Relaxed surfaces of SmMn2Si2 (I4/mmm)

Miller indices refer to the conventional cell with roughly a = 4.1 Å, c = 10.5 Å. A slab's termination, or an adsorbate's site, needn't be the most stable one. Unless it was free, the lattice is the bulk crystal's, which may come from another functional.

A (001) slab (4 Mn, 4 Si and 2 Sm atoms), relaxed in r2SCAN with the first 5 atoms held:
10
Lattice="4.0797 0 0 0 4.0797 0 0 0 24.6648" pbc="T T F"
Mn 2.04 0 10.334
Mn 0 2.04 10.334
Si 0 0 11.726
Sm 2.04 2.04 12.939
Si 0 0 14.152
Sm 0 0 7.96
Si 2.04 2.04 8.816
Mn 2.04 0 15.48
Mn 0 2.04 15.479
Si 2.04 2.04 16.683

A (001) slab (8 Mn, 8 Si and 4 Sm atoms), relaxed in r2SCAN:
20
Lattice="5.7696 0 0 0 5.7696 0 0 0 25.878" pbc="T T F"
Sm 0 0 7.968
Si 2.885 0 8.863
Si 0 2.885 8.863
Mn 1.456 1.456 10.32
Mn 4.314 1.455 10.321
Mn 1.455 4.314 10.321
Mn 4.314 4.314 10.32
Si 0 0 11.731
Si 2.885 2.885 11.747
Sm 2.885 0 12.939
Sm 0 2.885 12.939
Si 0 0 14.131
Si 2.885 2.885 14.147
Mn 1.429 1.429 15.557
Mn 4.34 1.429 15.558
Mn 1.429 4.34 15.558
Mn 4.34 4.34 15.557
Si 2.885 0 17.015
Si 0 2.885 17.015
Sm 2.885 2.885 17.91

A (103) slab (8 Mn, 8 Si and 4 Sm atoms), relaxed in r2SCAN:
20
Lattice="4.0797 0 0 -2.0399 8.0363 0 0 0 24.7153" pbc="T T F"
Mn 2.04 1.514 7.86
Si 0 7.103 7.985
Sm 2.04 4.936 8.481
Si 0 2.653 8.668
Mn 0 0.123 8.995
Mn 0 6.629 10.409
Si 0 4.155 10.605
Sm 2.04 1.818 11.03
Si 2.04 7.521 11.435
Mn 2.04 5.059 11.715
Mn 0 3.516 13
Si 0 1.055 13.28
Sm 0 6.758 13.685
Si 2.04 4.421 14.11
Mn 2.04 1.947 14.306
Mn 0 0.416 15.72
Si 2.04 5.923 16.048
Sm 0 3.64 16.235
Si 2.04 1.473 16.73
Mn 0 7.062 16.855

A (105) slab (24 Mn, 24 Si and 12 Sm atoms), relaxed in r2SCAN:
60
Lattice="8.1594 0 0 -2.0399 11.4525 0 0 0 26.5936" pbc="T T F"
Sm 0 0.153 7.929
Si 2.02 2.29 7.942
Si 6.14 2.284 7.937
Mn 2.033 4.688 8.294
Mn 6.125 4.684 8.298
Mn 4.082 3.001 9.072
Mn -0.002 3.066 9.134
Si 4.078 5.574 9.327
Si 0.001 5.578 9.354
Sm 2.043 7.823 9.682
Sm 6.116 7.817 9.706
Si -0.045 10.103 9.652
Si 4.124 10.105 9.656
Mn 2.051 1.121 10.095
Mn 6.109 1.123 10.095
Mn 2.039 10.794 10.907
Mn 6.121 10.822 11.005
Si 0 1.821 11.298
Si 4.08 1.821 11.295
Sm 2.046 4.176 11.421
Sm 6.113 4.179 11.426
Si 0.005 6.561 11.583
Si 4.074 6.556 11.567
Mn 0.002 9.024 11.912
Mn 4.078 9.02 11.914
Mn 2.046 7.178 12.857
Mn 6.113 7.171 12.852
Si 2.04 9.625 13.155
Si 6.119 9.61 13.158
Sm 2.043 0.553 13.298
Sm 6.116 0.552 13.296
Si 0 2.948 13.436
Si 4.079 2.933 13.438
Mn 0.006 5.386 13.742
Mn 4.074 5.379 13.737
Mn 2.042 3.538 14.679
Mn 6.118 3.534 14.681
Si 2.045 6.002 15.027
Si 6.115 5.997 15.011
Sm 0.006 8.378 15.168
Sm 4.074 8.381 15.173
Si 2.04 10.736 15.298
Si 6.119 10.737 15.296
Mn -0.001 1.735 15.588
Mn 4.081 1.764 15.686
Mn 0.011 11.435 16.499
Mn 4.069 11.437 16.498
Si 1.995 2.453 16.938
Si 6.165 2.455 16.942
Sm 0.003 4.741 16.887
Sm 4.077 4.735 16.912
Si 6.118 6.979 17.24
Si 2.042 6.984 17.267
Mn 6.122 9.492 17.46
Mn 2.038 9.556 17.522
Mn -0.006 7.874 18.295
Mn 4.087 7.87 18.3
Sm 0 0.953 18.664
Si -0.02 10.273 18.656
Si 4.1 10.268 18.651

A (116) slab (14 Mn, 14 Si and 7 Sm atoms), relaxed in r2SCAN:
35
Lattice="5.7696 0 0 0 10.1011 0 0 0 25.2823" pbc="T T F"
Si 0 3.298 7.791
Mn 1.382 5.278 8.195
Mn 4.388 5.278 8.195
Sm 0 0.283 8.336
Si 0 7.359 8.485
Si 2.885 0.735 9.204
Mn 1.484 2.762 9.67
Mn 4.286 2.762 9.67
Sm 2.885 7.834 9.664
Si 2.885 4.765 10.087
Si 0 8.449 10.653
Sm 0 5.359 11.119
Mn 1.448 0.31 11.195
Mn 4.321 0.31 11.195
Si 0 2.252 11.618
Si 2.885 6.022 12.153
Sm 2.885 2.901 12.641
Mn 1.422 7.951 12.641
Mn 4.347 7.951 12.641
Si 2.885 9.881 13.129
Si 0 3.549 13.664
Mn 1.448 5.492 14.087
Mn 4.321 5.492 14.087
Sm 0 0.442 14.163
Si 0 7.453 14.629
Si 2.885 1.036 15.195
Mn 1.484 3.04 15.612
Mn 4.286 3.04 15.612
Sm 2.885 8.069 15.618
Si 2.885 5.066 16.078
Si 0 8.543 16.797
Sm 0 5.519 16.946
Mn 1.382 0.524 17.087
Mn 4.388 0.524 17.087
Si 0 2.504 17.491
